Relaxed crystal structures

Zr5Sn3O (P63/mcm), no spin, relaxed in r2SCAN:
{"group": "P6_3/mcm", "cell": {"a": 8.448, "c": 5.752}, "sites": [["Zr", "4d", "1/3", "2/3", 0], ["Zr", "6g", 0.2302, 0, 0.25], ["Sn", "6g", 0.5976, 0, 0.25], ["O", "2b", 0, 0, 0]]}

Zr5Sb3O (P63/mcm), relaxed in PBEsol:
{"group": "P6_3/mcm", "cell": {"a": 8.303, "c": 5.742}, "sites": [["Zr", "4d", "1/3", "2/3", 0], ["Zr", "6g", 0.2282, 0, 0.25], ["Sb", "6g", 0.5993, 0, 0.25], ["O", "2b", 0, 0, 0]]}
